Relaxed surfaces of TbTi4N6 (C2/m)

Miller indices refer to the conventional cell with roughly a = 16.0 Å, b = 3.0 Å, c = 5.2 Å, beta = 109.1°. A slab's termination, or an adsorbate's site, needn't be the most stable one. Unless it was free, the lattice is the bulk crystal's, which may come from another functional.

A (40-1) slab (18 N, 3 Tb and 12 Ti atoms), relaxed in r2SCAN:
33
Lattice="3.054 0 0 1.527 11.2004 0 0 0 25.3144" pbc="T T F"
N 1.527 3.52 7.697
Ti 3.054 4.706 7.926
N 1.527 6.255 8.094
Ti 3.054 7.749 8.48
N 1.527 9.085 8.474
Tb 3.054 10.751 9.116
N 3.054 1.396 9.44
Ti 1.527 2.787 9.468
N 3.054 4.363 9.85
Ti 1.527 5.904 10.168
N 3.054 7.18 10.294
N 3.054 10.966 11.366
Ti 3.054 1.075 11.489
N 1.527 2.587 11.717
Ti 3.054 4.071 12.071
N 1.527 5.48 12.131
Tb 3.054 7.253 12.657
N 1.527 9.026 13.183
Ti 3.054 10.436 13.244
N 3.054 0.719 13.597
Ti 1.527 2.232 13.825
N 3.054 3.541 13.949
N 3.054 7.326 15.02
Ti 1.527 8.603 15.146
N 3.054 10.143 15.464
Ti 3.054 0.519 15.847
N 1.527 1.91 15.875
Tb 3.054 3.755 16.198
N 1.527 5.421 16.84
Ti 3.054 6.757 16.835
N 1.527 8.251 17.22
Ti 3.054 9.8 17.389
N 1.527 10.986 17.617

A (20-1) slab (18 N, 3 Tb and 12 Ti atoms), relaxed in r2SCAN:
33
Lattice="3.054 0 0 1.527 8.4197 0 0 0 29.3758" pbc="T T F"
N 1.527 5.547 7.742
Ti 3.054 4.524 8.151
N 1.527 2.922 8.639
Ti 3.054 1.696 9.159
N 1.527 0.253 9.441
Tb 1.527 6.878 9.633
N 3.054 5.04 10.085
Ti 1.527 3.806 10.678
N 3.054 2.242 11.001
Ti 1.527 0.631 11.486
N 1.527 7.915 11.864
N 1.527 3.994 12.607
Ti 3.054 2.798 13.009
N 1.527 1.292 13.487
Ti 1.527 8.198 13.858
N 3.054 6.926 14.365
Tb 1.527 5.109 14.688
N 3.054 3.292 15.011
Ti 1.527 2.02 15.518
N 3.054 0.507 15.889
Ti 3.054 7.42 16.367
N 1.527 6.224 16.769
N 1.527 2.304 17.511
Ti 3.054 1.167 17.889
N 3.054 7.976 18.375
Ti 1.527 6.412 18.698
N 3.054 5.178 19.291
Tb 1.527 3.34 19.743
N 3.054 1.546 19.935
Ti 1.527 0.103 20.217
N 1.527 7.296 20.736
Ti 3.054 5.694 21.224
N 1.527 4.671 21.634

A (100) slab (24 N, 4 Tb and 16 Ti atoms), relaxed in r2SCAN:
44
Lattice="6.0008 0 0 2.8922 5.2578 0 0 0 31.3315" pbc="T T F"
Tb 0.068 0.04 7.977
N 6.028 1.714 9.347
N 7.519 4.445 9.347
N 4.407 4.455 9.347
N 3.022 1.787 9.512
Ti 5.973 3.532 10.244
Ti 4.469 0.94 10.413
Ti 2.978 3.463 10.413
Ti 1.564 0.925 10.462
N 7.468 2.668 11.65
N 5.937 5.257 11.65
N 0.075 0.044 11.736
N 4.529 2.678 11.67
Ti 7.509 4.439 12.922
Ti 3.068 1.814 12.967
Ti 6.012 1.785 13.009
Ti 4.462 4.407 13.009
N 4.504 0.893 13.919
N 2.953 3.516 13.919
N 1.581 0.935 14.046
N 6.02 3.559 14.043
Tb 3.101 0.056 15.666
Tb 1.544 2.69 15.666
N 3.064 1.812 17.285
N 7.518 4.445 17.288
N 6.141 1.854 17.412
N 4.584 4.488 17.412
Ti 4.634 0.961 18.323
Ti 3.075 3.597 18.323
Ti 1.577 0.932 18.365
Ti 6.029 3.565 18.409
N 4.57 2.702 19.596
N 0.116 0.068 19.661
N 3.178 0.078 19.682
N 1.6 2.747 19.682
Ti 3.081 1.822 20.87
Ti 6.177 1.806 20.919
Ti 4.559 4.541 20.919
Ti 7.565 4.473 21.088
N 1.623 0.96 21.819
N 4.618 1.032 21.984
N 3.13 3.549 21.984
N 6.019 3.559 21.985
Tb 4.577 2.706 23.355

A (30-1) slab (30 N, 5 Tb and 20 Ti atoms), relaxed in r2SCAN:
55
Lattice="3.054 0 0 0 19.1311 0 0 0 24.3374" pbc="T T F"
N 0 1.995 7.702
N 0 12.084 7.67
N 0 9.262 7.795
Ti 1.527 0.918 7.888
N 0 6.503 7.903
Ti 1.527 7.686 7.909
Ti 1.527 10.757 7.905
N 0 18.389 8.005
Tb 1.527 13.804 8.111
N 0 15.61 8.145
Ti 1.527 17.092 8.233
Tb 0 2.906 9.822
Ti 0 6.094 9.788
N 1.527 10.565 9.804
N 1.527 1.002 9.892
N 1.527 7.713 9.866
Ti 0 9.292 9.901
N 1.527 4.744 9.989
N 1.527 17.211 10.162
Ti 0 18.82 10.228
N 1.527 14.346 10.318
Ti 0 15.582 10.257
N 0 9.19 11.905
N 0 6.287 11.989
Ti 1.527 7.801 12.027
Ti 1.527 4.701 12.076
N 0 3.449 12.18
Tb 1.527 10.991 12.169
N 0 18.534 12.157
Ti 1.527 14.182 12.311
N 0 15.696 12.348
Ti 1.527 17.282 12.261
N 0 12.793 12.433
N 1.527 7.636 14.019
Ti 0 3.163 14.109
Ti 0 6.401 14.081
N 1.527 4.771 14.175
N 1.527 17.239 14.349
N 1.527 1.85 14.445
Ti 0 12.691 14.436
N 1.527 11.418 14.533
N 1.527 14.27 14.471
Ti 0 15.889 14.549
Tb 0 19.076 14.515
Ti 1.527 4.891 16.105
N 0 6.373 16.192
Tb 1.527 8.179 16.227
N 0 3.594 16.333
Ti 1.527 1.934 16.449
Ti 1.527 11.226 16.432
Ti 1.527 14.296 16.429
N 0 15.48 16.435
N 0 12.721 16.542
N 0 0.856 16.635
N 0 9.899 16.667
